Relaxed structures from a DFT study of an adlayer of cod on Ru(0001)

They can include metastable forms and reference structures, such as a clean host or a free molecule. Learned potentials proposed many of the starting structures, and made any amorphous part.

A slab (C16H24Ru100), relaxed in rev-vdW-DF2 with the first 50 atoms held:
140
Lattice="13.5531 0 0 -6.7765 11.7373 0 0 0 25" pbc="T T F"
Ru 0 1.565 6
Ru 2.711 1.565 6
Ru 5.421 1.565 6
Ru 8.132 1.565 6
Ru 10.842 1.565 6
Ru -1.355 3.912 6
Ru 1.355 3.912 6
Ru 4.066 3.912 6
Ru 6.777 3.912 6
Ru 9.487 3.912 6
Ru -2.711 6.26 6
Ru 0 6.26 6
Ru 2.711 6.26 6
Ru 5.421 6.26 6
Ru 8.132 6.26 6
Ru -4.066 8.607 6
Ru -1.355 8.607 6
Ru 1.355 8.607 6
Ru 4.066 8.607 6
Ru 6.776 8.607 6
Ru -5.421 10.955 6
Ru -2.711 10.955 6
Ru 0 10.955 6
Ru 2.711 10.955 6
Ru 5.421 10.955 6
Ru 1.355 0.782 8.138
Ru 4.066 0.782 8.138
Ru 6.777 0.782 8.138
Ru 9.487 0.782 8.138
Ru 12.198 0.782 8.138
Ru 0 3.13 8.138
Ru 2.711 3.13 8.138
Ru 5.421 3.13 8.138
Ru 8.132 3.13 8.138
Ru 10.843 3.13 8.138
Ru -1.355 5.477 8.138
Ru 1.355 5.477 8.138
Ru 4.066 5.477 8.138
Ru 6.777 5.477 8.138
Ru 9.487 5.477 8.138
Ru -2.711 7.825 8.138
Ru 0 7.825 8.138
Ru 2.711 7.825 8.138
Ru 5.421 7.825 8.138
Ru 8.132 7.825 8.138
Ru -4.066 10.172 8.138
Ru -1.355 10.172 8.138
Ru 1.355 10.172 8.138
Ru 4.066 10.172 8.138
Ru 6.777 10.172 8.138
Ru 8.138 1.573 10.245
Ru 2.698 6.263 10.248
Ru -0.003 1.567 10.265
Ru 2.717 1.566 10.277
Ru 5.429 1.571 10.278
Ru 10.84 1.579 10.259
Ru -1.366 3.907 10.28
Ru 1.357 3.906 10.279
Ru 4.071 3.917 10.282
Ru 6.793 3.91 10.275
Ru 9.478 3.907 10.277
Ru -2.705 6.273 10.257
Ru 0.005 6.271 10.277
Ru 5.414 6.261 10.281
Ru 8.12 6.265 10.271
Ru -4.066 8.613 10.27
Ru -1.347 8.604 10.286
Ru 1.359 8.604 10.281
Ru 4.051 8.604 10.278
Ru 6.779 8.613 10.275
Ru -5.415 10.956 10.269
Ru -2.711 10.958 10.29
Ru -0.008 10.969 10.282
Ru 2.718 10.954 10.277
Ru 5.425 10.958 10.282
Ru 1.357 0.79 12.336
Ru 4.066 0.799 12.342
Ru 6.762 0.815 12.34
Ru 9.52 0.78 12.322
Ru 12.219 0.767 12.321
Ru 0.049 3.107 12.321
Ru 2.723 3.099 12.336
Ru 5.387 3.154 12.326
Ru -1.342 5.467 12.315
Ru 1.349 5.459 12.333
Ru 4.07 5.475 12.346
Ru 6.746 5.504 12.327
Ru 9.464 5.522 12.321
Ru 8.12 7.841 12.335
Ru -2.757 7.859 12.318
Ru 5.465 7.85 12.325
Ru -4.07 10.173 12.34
Ru -1.384 10.181 12.35
Ru 1.374 10.192 12.318
Ru 4.113 10.182 12.325
Ru 6.78 10.183 12.338
Ru 8.123 3.15 12.485
Ru 10.883 3.161 12.466
Ru 2.728 7.848 12.472
Ru -0.034 7.857 12.482
H 9.405 5.939 14.213
H 1.428 10.575 14.225
H 9.672 0.496 14.276
C 10.96 4.333 14.315
H -1.676 4.994 14.328
H 1.229 5.123 14.266
H 7.191 1.398 14.432
C 8.096 2.063 14.394
H 3.698 6.062 14.4
C 2.785 6.719 14.361
C -0.108 8.988 14.362
H -1.023 9.645 14.405
C 11.315 2.963 14.591
C 7.753 3.44 14.622
C -0.434 7.606 14.609
C 3.12 8.1 14.602
H -1.152 2.813 14.699
H 6.672 3.6 14.744
H -1.517 7.447 14.731
H 4.201 8.26 14.724
C 9.791 5.103 14.901
C 1.61 5.958 14.949
C 1.071 9.75 14.933
C 9.286 1.317 14.97
C 10.539 2.024 15.495
C 8.548 4.417 15.473
C 0.372 6.671 15.5
C 2.333 9.068 15.471
H 7.86 5.242 15.727
H 10.208 5.755 15.698
H 3.025 9.894 15.715
H 0.667 10.394 15.742
H 8.896 0.691 15.801
H 11.232 1.211 15.773
H 2.021 5.325 15.762
H -0.309 5.863 15.821
H 10.299 2.542 16.441
H 8.802 3.939 16.436
H 0.64 7.2 16.431
H 2.105 8.588 16.439

A slab (C16H24Ru100), relaxed in rev-vdW-DF2 with the first 50 atoms held:
140
Lattice="13.5531 0 0 -6.7765 11.7373 0 0 0 25" pbc="T T F"
Ru 0 1.565 6
Ru 2.711 1.565 6
Ru 5.421 1.565 6
Ru 8.132 1.565 6
Ru 10.842 1.565 6
Ru -1.355 3.912 6
Ru 1.355 3.912 6
Ru 4.066 3.912 6
Ru 6.777 3.912 6
Ru 9.487 3.912 6
Ru -2.711 6.26 6
Ru 0 6.26 6
Ru 2.711 6.26 6
Ru 5.421 6.26 6
Ru 8.132 6.26 6
Ru -4.066 8.607 6
Ru -1.355 8.607 6
Ru 1.355 8.607 6
Ru 4.066 8.607 6
Ru 6.776 8.607 6
Ru -5.421 10.955 6
Ru -2.711 10.955 6
Ru 0 10.955 6
Ru 2.711 10.955 6
Ru 5.421 10.955 6
Ru 1.355 0.782 8.138
Ru 4.066 0.782 8.138
Ru 6.777 0.782 8.138
Ru 9.487 0.782 8.138
Ru 12.198 0.782 8.138
Ru 0 3.13 8.138
Ru 2.711 3.13 8.138
Ru 5.421 3.13 8.138
Ru 8.132 3.13 8.138
Ru 10.843 3.13 8.138
Ru -1.355 5.477 8.138
Ru 1.355 5.477 8.138
Ru 4.066 5.477 8.138
Ru 6.777 5.477 8.138
Ru 9.487 5.477 8.138
Ru -2.711 7.825 8.138
Ru 0 7.825 8.138
Ru 2.711 7.825 8.138
Ru 5.421 7.825 8.138
Ru 8.132 7.825 8.138
Ru -4.066 10.172 8.138
Ru -1.355 10.172 8.138
Ru 1.355 10.172 8.138
Ru 4.066 10.172 8.138
Ru 6.777 10.172 8.138
Ru -0.001 1.585 10.262
Ru 2.7 1.565 10.271
Ru 5.426 1.557 10.264
Ru 8.133 1.559 10.256
Ru 10.838 1.567 10.262
Ru -1.337 3.9 10.271
Ru 1.339 3.9 10.262
Ru 4.077 3.905 10.293
Ru 6.785 3.924 10.266
Ru 9.469 3.912 10.269
Ru -2.71 6.263 10.277
Ru -0.007 6.251 10.273
Ru 2.712 6.26 10.271
Ru 5.429 6.255 10.262
Ru 8.115 6.256 10.27
Ru -4.063 8.606 10.274
Ru -1.36 8.613 10.27
Ru 1.36 8.604 10.265
Ru 4.054 8.618 10.28
Ru 6.781 8.601 10.276
Ru -0.004 10.947 10.28
Ru 5.422 10.943 10.256
Ru -5.423 10.96 10.268
Ru -2.706 10.956 10.271
Ru 2.717 10.957 10.274
Ru 1.403 0.73 12.326
Ru 6.787 0.746 12.324
Ru 4.077 0.771 12.326
Ru 9.464 0.764 12.321
Ru 5.411 3.081 12.33
Ru 10.839 3.134 12.348
Ru -1.38 5.543 12.323
Ru 9.453 5.489 12.348
Ru -2.695 7.819 12.335
Ru -0.003 7.848 12.323
Ru 2.681 7.837 12.328
Ru 8.172 7.896 12.33
Ru -4.071 10.19 12.333
Ru -1.359 10.173 12.339
Ru 1.371 10.164 12.337
Ru 4.066 10.189 12.329
Ru 6.795 10.171 12.315
Ru 12.196 0.749 12.351
Ru 2.716 3.076 12.366
Ru 8.11 3.122 12.371
Ru 1.323 5.52 12.352
Ru 4.104 5.471 12.352
Ru 5.429 7.862 12.356
Ru 6.788 5.573 12.684
Ru -0.001 3.13 12.822
H 9.385 5.03 14.117
H 11.989 0.834 14.191
H 10.891 2.819 14.23
H 2.681 3.421 14.225
H 1.57 5.433 14.188
H 4.199 5.684 14.22
H 5.299 7.676 14.231
C -0.812 1.732 14.321
H 5.882 2.636 14.309
C 0.828 4.528 14.325
C 8.216 5.059 14.294
C 5.347 5.5 14.338
C 6.045 6.778 14.315
C -1.528 2.993 14.397
C 1.541 3.267 14.395
C 7.862 3.61 14.471
H 0.659 0.334 14.955
H 8.644 3.028 14.992
C 6.477 3.283 15.035
H -0.644 5.922 14.96
H 7.613 8.071 14.96
C 0.229 1.279 15.333
C -0.212 4.978 15.339
C 7.112 7.153 15.323
C 5.553 4.447 15.422
C 8.139 6.031 15.505
C 1.357 2.296 15.558
C -1.338 3.959 15.563
H 2.302 1.752 15.716
H 4.57 4.01 15.671
H -2.281 4.5 15.739
H 9.133 6.483 15.655
H 6.574 2.591 15.892
H -0.27 1.027 16.29
H 5.91 4.936 16.344
H 0.285 5.232 16.297
H 6.643 7.425 16.29
H 7.927 5.441 16.41
H 1.176 2.884 16.475
H -1.15 3.364 16.474

A slab (C24H36Ru100), relaxed in rev-vdW-DF2 with the first 50 atoms held:
160
Lattice="13.5531 0 0 -6.7765 11.7373 0 0 0 25" pbc="T T F"
Ru 0 1.565 6
Ru 2.711 1.565 6
Ru 5.421 1.565 6
Ru 8.132 1.565 6
Ru 10.842 1.565 6
Ru -1.355 3.912 6
Ru 1.355 3.912 6
Ru 4.066 3.912 6
Ru 6.777 3.912 6
Ru 9.487 3.912 6
Ru -2.711 6.26 6
Ru 0 6.26 6
Ru 2.711 6.26 6
Ru 5.421 6.26 6
Ru 8.132 6.26 6
Ru -4.066 8.607 6
Ru -1.355 8.607 6
Ru 1.355 8.607 6
Ru 4.066 8.607 6
Ru 6.776 8.607 6
Ru -5.421 10.955 6
Ru -2.711 10.955 6
Ru 0 10.955 6
Ru 2.711 10.955 6
Ru 5.421 10.955 6
Ru 1.355 0.782 8.138
Ru 4.066 0.782 8.138
Ru 6.777 0.782 8.138
Ru 9.487 0.782 8.138
Ru 12.198 0.782 8.138
Ru 0 3.13 8.138
Ru 2.711 3.13 8.138
Ru 5.421 3.13 8.138
Ru 8.132 3.13 8.138
Ru 10.843 3.13 8.138
Ru -1.355 5.477 8.138
Ru 1.355 5.477 8.138
Ru 4.066 5.477 8.138
Ru 6.777 5.477 8.138
Ru 9.487 5.477 8.138
Ru -2.711 7.825 8.138
Ru 0 7.825 8.138
Ru 2.711 7.825 8.138
Ru 5.421 7.825 8.138
Ru 8.132 7.825 8.138
Ru -4.066 10.172 8.138
Ru -1.355 10.172 8.138
Ru 1.355 10.172 8.138
Ru 4.066 10.172 8.138
Ru 6.777 10.172 8.138
Ru 0.019 1.548 10.263
Ru 2.698 1.556 10.257
Ru 5.432 1.565 10.254
Ru 8.128 1.556 10.276
Ru 10.843 1.562 10.267
Ru -1.359 3.922 10.276
Ru 1.369 3.9 10.27
Ru 4.066 3.905 10.262
Ru 6.78 3.928 10.27
Ru 9.492 3.936 10.261
Ru -0.002 6.248 10.254
Ru -2.727 6.255 10.275
Ru 2.707 6.261 10.26
Ru 5.427 6.263 10.261
Ru 8.146 6.254 10.258
Ru -4.063 8.597 10.276
Ru -1.349 8.613 10.276
Ru 1.357 8.621 10.257
Ru 4.051 8.601 10.269
Ru 6.77 8.617 10.254
Ru 0.015 10.939 10.277
Ru 2.689 10.946 10.263
Ru -5.412 10.973 10.276
Ru -2.72 10.956 10.275
Ru 5.432 10.955 10.275
Ru 4.093 0.811 12.349
Ru 9.47 0.78 12.333
Ru 12.212 0.768 12.333
Ru 6.744 0.852 12.317
Ru 5.436 3.135 12.312
Ru 10.854 3.143 12.331
Ru 2.742 3.19 12.321
Ru -1.272 5.468 12.317
Ru 1.362 5.46 12.313
Ru 4.07 5.476 12.323
Ru 6.707 5.471 12.321
Ru -2.707 7.82 12.348
Ru 0.02 7.787 12.35
Ru 2.755 7.762 12.321
Ru 5.41 7.829 12.311
Ru 6.735 10.106 12.315
Ru -4.059 10.17 12.348
Ru -1.351 10.174 12.347
Ru 0.052 3.15 12.355
Ru 8.09 3.162 12.353
Ru 8.094 7.829 12.352
Ru 4.069 10.114 12.356
Ru 1.351 0.758 12.834
Ru 9.519 5.473 12.834
Ru 1.351 10.186 12.833
H 4.148 0.61 14.187
H 9.694 0.695 14.178
H 12.174 0.997 14.18
H -0.231 2.974 14.225
H 8.385 3.004 14.224
H 10.672 3 14.179
H -0.181 7.839 14.184
H -3.016 7.917 14.249
H 8.246 7.982 14.188
H 4.054 10.448 14.222
C -0.231 0.818 14.341
C 2.993 0.805 14.323
C 10.251 4.082 14.344
C 8.65 6.882 14.32
C 0.566 8.742 14.32
H -1.279 9.851 14.251
H -3.824 10.39 14.251
C 2.188 11.528 14.34
C 0.484 2.079 14.397
C 8.802 4.07 14.397
C -3.455 6.865 14.425
C -0.149 10.001 14.424
C 2.921 10.278 14.395
C -4.518 11.295 14.426
H 3.47 2.789 14.916
H 6.693 6.305 14.914
H 2.042 7.336 14.919
H 7.486 1.166 15
H -1.371 4.676 15.005
H 6.093 10.588 15.004
C 2.869 1.951 15.315
C 7.72 6.202 15.311
C 1.617 8.277 15.315
C 7.943 0.234 15.376
C -2.408 4.744 15.381
C 6.672 11.45 15.379
C 1.427 2.427 15.543
C 8.026 4.714 15.54
C 2.752 9.287 15.542
C -2.747 6.222 15.614
C 0.055 10.941 15.609
C -5.433 11.002 15.612
H 1.428 3.52 15.676
H 7.077 4.17 15.668
H 3.698 8.739 15.674
H -1.819 6.777 15.826
H -5.419 9.92 15.82
H -0.889 11.47 15.818
H 12.973 0.026 16.331
H 8.451 0.491 16.328
H 3.342 1.664 16.277
H 11.115 4.175 16.333
H 7.733 6.754 16.274
H 1.131 8.014 16.277
H 1.016 1.995 16.474
H 8.6 4.572 16.474
H -3.389 6.34 16.506
H 2.585 9.859 16.474
H 0.27 10.328 16.503
H -5.009 11.495 16.505

A slab (C24H36Ru100), relaxed in rev-vdW-DF2 with the first 50 atoms held:
160
Lattice="13.5531 0 0 -6.7765 11.7373 0 0 0 25" pbc="T T F"
Ru 0 1.565 6
Ru 2.711 1.565 6
Ru 5.421 1.565 6
Ru 8.132 1.565 6
Ru 10.842 1.565 6
Ru -1.355 3.912 6
Ru 1.355 3.912 6
Ru 4.066 3.912 6
Ru 6.777 3.912 6
Ru 9.487 3.912 6
Ru -2.711 6.26 6
Ru 0 6.26 6
Ru 2.711 6.26 6
Ru 5.421 6.26 6
Ru 8.132 6.26 6
Ru -4.066 8.607 6
Ru -1.355 8.607 6
Ru 1.355 8.607 6
Ru 4.066 8.607 6
Ru 6.776 8.607 6
Ru -5.421 10.955 6
Ru -2.711 10.955 6
Ru 0 10.955 6
Ru 2.711 10.955 6
Ru 5.421 10.955 6
Ru 1.355 0.782 8.138
Ru 4.066 0.782 8.138
Ru 6.777 0.782 8.138
Ru 9.487 0.782 8.138
Ru 12.198 0.782 8.138
Ru 0 3.13 8.138
Ru 2.711 3.13 8.138
Ru 5.421 3.13 8.138
Ru 8.132 3.13 8.138
Ru 10.843 3.13 8.138
Ru -1.355 5.477 8.138
Ru 1.355 5.477 8.138
Ru 4.066 5.477 8.138
Ru 6.777 5.477 8.138
Ru 9.487 5.477 8.138
Ru -2.711 7.825 8.138
Ru 0 7.825 8.138
Ru 2.711 7.825 8.138
Ru 5.421 7.825 8.138
Ru 8.132 7.825 8.138
Ru -4.066 10.172 8.138
Ru -1.355 10.172 8.138
Ru 1.355 10.172 8.138
Ru 4.066 10.172 8.138
Ru 6.777 10.172 8.138
Ru 1.363 3.921 10.245
Ru -1.365 8.611 10.246
Ru -0.006 1.577 10.283
Ru 2.709 1.553 10.259
Ru 5.421 1.575 10.269
Ru 8.156 1.557 10.267
Ru 10.821 1.556 10.267
Ru -1.34 3.921 10.275
Ru 4.058 3.926 10.254
Ru 6.756 3.925 10.253
Ru 9.494 3.916 10.273
Ru -2.715 6.279 10.274
Ru 0.006 6.264 10.289
Ru 2.702 6.255 10.28
Ru 5.411 6.26 10.283
Ru 8.134 6.251 10.27
Ru -4.062 8.609 10.275
Ru 1.35 8.616 10.29
Ru 4.067 8.607 10.267
Ru 6.764 8.607 10.276
Ru -2.719 10.947 10.254
Ru -5.406 10.953 10.28
Ru 0.013 10.971 10.279
Ru 2.709 10.979 10.266
Ru 5.418 10.965 10.285
Ru 1.313 0.809 12.313
Ru 4.102 0.799 12.304
Ru 6.715 0.798 12.317
Ru 12.26 0.792 12.323
Ru 0.019 3.137 12.348
Ru 2.729 3.106 12.322
Ru 5.407 3.118 12.302
Ru -1.386 5.456 12.306
Ru 6.816 5.455 12.31
Ru 9.491 5.47 12.316
Ru 2.683 7.829 12.311
Ru 5.413 7.832 12.33
Ru 8.115 7.787 12.319
Ru -0.022 7.855 12.328
Ru -1.361 10.2 12.313
Ru 6.787 10.198 12.333
Ru 10.869 3.145 12.368
Ru 8.107 3.153 12.354
Ru 1.328 10.206 12.364
Ru 4.109 10.194 12.356
Ru 1.339 5.5 12.492
Ru 4.106 5.517 12.483
Ru -2.728 7.816 12.483
Ru -4.103 10.196 12.468
Ru 9.482 0.795 12.844
H 2.885 2.696 14.213
H 8.304 3.316 14.197
H 10.575 3.27 14.236
H 7.794 7.55 14.245
H 3.943 10.036 14.19
C 8.701 2.216 14.337
C 1.339 4.305 14.344
H 2.61 8.121 14.293
C -5.147 9.685 14.329
H 1.61 10.116 14.257
H -1.142 10.451 14.302
C 3.527 11.13 14.333
C 10.152 2.199 14.399
H 0.43 3.638 14.381
C 4.194 6.587 14.383
H 5.097 7.261 14.412
H -0.729 7.901 14.391
C -1.765 8.335 14.37
H 7.371 10.143 14.357
C 2.081 11.159 14.433
C 4.552 5.204 14.588
C 0.993 5.673 14.638
C -2.777 7.34 14.613
C -4.133 10.68 14.584
H 5.639 5.053 14.691
H -2.374 6.324 14.742
H -4.55 11.695 14.694
H -0.087 5.805 14.791
C 2.52 3.534 14.908
C 8.328 8.293 14.931
H 6.765 1.61 14.974
C 3.018 7.325 14.994
C -1.698 9.725 14.979
H 5.477 11.703 14.953
C 11.223 0.068 15.341
C 7.798 1.551 15.363
C 3.784 4.212 15.447
C 1.79 6.596 15.545
C -4.006 7.549 15.484
C -2.931 10.479 15.49
C 8.165 0.085 15.623
C 10.918 1.559 15.554
H 11.868 2.101 15.684
H 2.114 2.893 15.72
H 4.481 3.382 15.663
H 9.172 6.543 15.745
H 7.57 8.341 15.743
H 3.423 7.965 15.807
H -0.984 9.658 15.828
H -2.562 11.487 15.753
H 1.101 7.396 15.87
H 0.477 11.262 15.877
H 7.811 2.131 16.309
H 4.419 11.256 16.305
H 3.564 4.672 16.428
H -3.697 8.007 16.442
H -3.266 10.03 16.443
H 8.828 -0.001 16.5
H 10.34 1.712 16.483
H 2.063 6.059 16.471

A slab (C24H36Ru100), relaxed in rev-vdW-DF2 with the first 50 atoms held:
160
Lattice="13.5531 0 0 -6.7765 11.7373 0 0 0 25" pbc="T T F"
Ru 0 1.565 6
Ru 2.711 1.565 6
Ru 5.421 1.565 6
Ru 8.132 1.565 6
Ru 10.842 1.565 6
Ru -1.355 3.912 6
Ru 1.355 3.912 6
Ru 4.066 3.912 6
Ru 6.777 3.912 6
Ru 9.487 3.912 6
Ru -2.711 6.26 6
Ru 0 6.26 6
Ru 2.711 6.26 6
Ru 5.421 6.26 6
Ru 8.132 6.26 6
Ru -4.066 8.607 6
Ru -1.355 8.607 6
Ru 1.355 8.607 6
Ru 4.066 8.607 6
Ru 6.776 8.607 6
Ru -5.421 10.955 6
Ru -2.711 10.955 6
Ru 0 10.955 6
Ru 2.711 10.955 6
Ru 5.421 10.955 6
Ru 1.355 0.782 8.138
Ru 4.066 0.782 8.138
Ru 6.777 0.782 8.138
Ru 9.487 0.782 8.138
Ru 12.198 0.782 8.138
Ru 0 3.13 8.138
Ru 2.711 3.13 8.138
Ru 5.421 3.13 8.138
Ru 8.132 3.13 8.138
Ru 10.843 3.13 8.138
Ru -1.355 5.477 8.138
Ru 1.355 5.477 8.138
Ru 4.066 5.477 8.138
Ru 6.777 5.477 8.138
Ru 9.487 5.477 8.138
Ru -2.711 7.825 8.138
Ru 0 7.825 8.138
Ru 2.711 7.825 8.138
Ru 5.421 7.825 8.138
Ru 8.132 7.825 8.138
Ru -4.066 10.172 8.138
Ru -1.355 10.172 8.138
Ru 1.355 10.172 8.138
Ru 4.066 10.172 8.138
Ru 6.777 10.172 8.138
Ru 2.709 10.947 10.241
Ru 0.017 1.548 10.264
Ru 8.134 1.549 10.28
Ru 2.693 1.555 10.264
Ru 5.43 1.564 10.263
Ru 10.842 1.556 10.289
Ru -1.364 3.921 10.262
Ru 1.365 3.906 10.277
Ru 4.066 3.904 10.272
Ru 6.785 3.915 10.276
Ru 9.486 3.929 10.268
Ru -2.73 6.244 10.279
Ru 8.15 6.247 10.256
Ru -0.009 6.253 10.261
Ru 2.713 6.275 10.268
Ru 5.418 6.265 10.256
Ru -4.067 8.586 10.272
Ru -1.36 8.612 10.277
Ru 1.361 8.613 10.278
Ru 4.05 8.599 10.252
Ru 6.768 8.611 10.261
Ru 0.004 10.943 10.279
Ru -5.413 10.978 10.263
Ru -2.706 10.954 10.27
Ru 5.443 10.964 10.281
Ru 9.497 0.741 12.334
Ru 6.74 0.81 12.316
Ru 5.428 3.135 12.326
Ru 10.855 3.141 12.341
Ru 0.039 3.155 12.339
Ru 2.745 3.178 12.321
Ru -1.301 5.441 12.315
Ru 4.104 5.421 12.316
Ru 1.365 5.474 12.32
Ru 6.712 5.468 12.314
Ru -0.023 7.827 12.314
Ru 5.422 7.839 12.304
Ru 8.087 7.807 12.34
Ru 6.747 10.114 12.31
Ru -4.051 10.16 12.339
Ru -1.362 10.168 12.313
Ru 4.093 10.157 12.31
Ru 4.097 0.794 12.369
Ru 12.205 0.758 12.358
Ru 8.085 3.133 12.377
Ru -2.702 7.824 12.358
Ru 2.71 7.776 12.473
Ru 1.334 10.174 12.48
Ru 1.358 0.753 12.843
Ru 9.507 5.465 12.846
H 4.064 0.485 14.236
H 8.384 2.934 14.225
H 10.654 2.965 14.177
H -0.179 3.098 14.182
H 8.208 7.928 14.186
H -3.83 10.253 14.191
H 12.288 1.058 14.268
C 0.567 2.205 14.328
C 10.231 4.051 14.348
C 8.615 6.838 14.328
H -0.359 7.646 14.264
H -3.043 7.869 14.297
H 4.402 10.291 14.282
C -4.577 11.145 14.346
H 9.137 0.159 14.383
C 2.926 0.666 14.394
C -0.131 0.94 14.443
C 8.781 4.023 14.386
H 1.684 6.027 14.387
C 1.792 7.149 14.359
C 2.249 10.773 14.361
C -3.495 6.831 14.469
C 3.153 7.558 14.594
C 0.889 10.371 14.61
H 3.845 6.708 14.703
H 0.2 11.219 14.734
H 2.042 3.613 14.925
H 6.65 6.24 14.875
H -1.406 4.683 15.018
C 0.542 7.768 14.954
H 7.477 9.788 15.009
C 3.499 10.158 14.963
C 1.62 2.671 15.321
C 7.669 6.144 15.296
C -2.443 4.708 15.401
C -5.594 10.707 15.387
C 2.763 1.666 15.535
C 7.979 4.655 15.519
C 3.564 8.719 15.485
C 0.483 9.201 15.492
C 0.101 0.024 15.644
H 3.708 2.22 15.646
H 7.03 4.105 15.619
C -2.832 6.165 15.671
H 4.626 8.557 15.744
H 0.227 7.094 15.779
H -0.576 9.363 15.761
H 3.795 10.821 15.805
H 5.937 11.258 15.91
H -1.937 6.736 15.961
H 1.137 2.928 16.287
H 11.103 4.113 16.337
H 7.655 6.689 16.263
H -5.079 10.431 16.331
H 3.015 8.65 16.442
H 1.038 9.258 16.446
H 0.366 0.652 16.512
H 2.617 1.102 16.474
H 8.531 4.507 16.465
H -3.524 6.231 16.528

A slab (C24H36Ru100), relaxed in rev-vdW-DF2 with the first 50 atoms held:
160
Lattice="13.5531 0 0 -6.7765 11.7373 0 0 0 25" pbc="T T F"
Ru 0 1.565 6
Ru 2.711 1.565 6
Ru 5.421 1.565 6
Ru 8.132 1.565 6
Ru 10.842 1.565 6
Ru -1.355 3.912 6
Ru 1.355 3.912 6
Ru 4.066 3.912 6
Ru 6.777 3.912 6
Ru 9.487 3.912 6
Ru -2.711 6.26 6
Ru 0 6.26 6
Ru 2.711 6.26 6
Ru 5.421 6.26 6
Ru 8.132 6.26 6
Ru -4.066 8.607 6
Ru -1.355 8.607 6
Ru 1.355 8.607 6
Ru 4.066 8.607 6
Ru 6.776 8.607 6
Ru -5.421 10.955 6
Ru -2.711 10.955 6
Ru 0 10.955 6
Ru 2.711 10.955 6
Ru 5.421 10.955 6
Ru 1.355 0.782 8.138
Ru 4.066 0.782 8.138
Ru 6.777 0.782 8.138
Ru 9.487 0.782 8.138
Ru 12.198 0.782 8.138
Ru 0 3.13 8.138
Ru 2.711 3.13 8.138
Ru 5.421 3.13 8.138
Ru 8.132 3.13 8.138
Ru 10.843 3.13 8.138
Ru -1.355 5.477 8.138
Ru 1.355 5.477 8.138
Ru 4.066 5.477 8.138
Ru 6.777 5.477 8.138
Ru 9.487 5.477 8.138
Ru -2.711 7.825 8.138
Ru 0 7.825 8.138
Ru 2.711 7.825 8.138
Ru 5.421 7.825 8.138
Ru 8.132 7.825 8.138
Ru -4.066 10.172 8.138
Ru -1.355 10.172 8.138
Ru 1.355 10.172 8.138
Ru 4.066 10.172 8.138
Ru 6.777 10.172 8.138
Ru 0.004 1.558 10.291
Ru 2.725 1.557 10.281
Ru 5.416 1.555 10.252
Ru 8.144 1.574 10.261
Ru 10.843 1.581 10.281
Ru -1.354 3.918 10.275
Ru 1.36 3.918 10.285
Ru 4.068 3.896 10.262
Ru 6.777 3.912 10.27
Ru 9.498 3.911 10.253
Ru -0.007 6.249 10.285
Ru -2.706 6.253 10.25
Ru 2.717 6.266 10.25
Ru 5.417 6.27 10.253
Ru 8.118 6.266 10.26
Ru -4.063 8.602 10.285
Ru -1.36 8.619 10.284
Ru 1.367 8.604 10.284
Ru 4.061 8.604 10.276
Ru 6.764 8.599 10.281
Ru -5.429 10.954 10.291
Ru -2.705 10.952 10.276
Ru -0.01 10.955 10.25
Ru 2.705 10.955 10.285
Ru 5.425 10.961 10.291
Ru 1.367 0.788 12.349
Ru 6.789 0.806 12.321
Ru 9.473 0.763 12.309
Ru 12.189 0.787 12.349
Ru 0.045 3.138 12.323
Ru 5.449 3.143 12.304
Ru 8.109 3.145 12.304
Ru 2.702 3.153 12.31
Ru 6.779 5.447 12.303
Ru 1.389 5.489 12.336
Ru 4.088 5.454 12.322
Ru 9.461 5.471 12.322
Ru -2.713 7.79 12.336
Ru 0.002 7.824 12.298
Ru 8.159 7.816 12.31
Ru -4.075 10.132 12.323
Ru 1.332 10.192 12.334
Ru 4.038 10.2 12.323
Ru 6.78 10.159 12.349
Ru 4.023 0.801 12.472
Ru 10.851 3.081 12.47
Ru -1.333 5.468 12.492
Ru 2.71 7.843 12.494
Ru 5.463 7.851 12.471
Ru -1.368 10.156 12.491
H 7.034 1.168 14.223
H 4.284 5.07 14.229
H 9.03 5.501 14.231
H 0.334 3 14.315
C -2.361 6.036 14.346
C 5.574 8.961 14.347
H -4.333 9.946 14.316
H 4.013 10.525 14.312
C -0.358 10.762 14.342
C 3.02 0.34 14.355
H 1.981 0.786 14.382
H 11.885 1.311 14.375
C 11.752 2.436 14.351
H 1.841 5.992 14.385
C 2.737 6.672 14.351
H -2.502 7.152 14.379
H 6.481 9.638 14.373
H 0.68 10.326 14.374
C 4.03 1.351 14.571
C 10.372 2.803 14.568
C -0.999 5.659 14.636
C 5.947 7.581 14.566
C 2.383 8.04 14.64
C -1.364 9.77 14.634
H 9.706 1.928 14.667
H 3.606 2.365 14.672
H 7.038 7.444 14.666
H -0.345 6.528 14.8
H 1.304 8.173 14.805
H -0.937 8.77 14.799
C 6.489 0.432 14.914
C 9.939 5.393 14.92
C 3.923 5.909 14.92
C -0.58 3.074 14.988
C 4.411 9.699 14.986
C -3.813 10.7 14.991
C 5.264 1.187 15.443
C 9.898 3.952 15.444
C 5.192 6.595 15.443
C -0.594 4.503 15.537
C 3.184 8.97 15.539
C -2.567 9.997 15.537
H 7.238 0.399 15.735
H 5.631 2.206 15.661
H 8.831 3.76 15.662
H 3.524 5.28 15.746
H 5.892 5.768 15.658
H 9.597 6.054 15.746
H -0.262 2.402 15.814
H 4.835 10.313 15.809
H -4.552 10.758 15.817
H 0.444 4.697 15.86
H -2.917 9.001 15.86
H 2.496 9.77 15.865
H 4.967 0.765 16.421
H 10.412 3.902 16.421
H 4.98 7.064 16.421
H -1.195 4.537 16.463
H 3.459 8.432 16.464
H -2.235 10.5 16.463
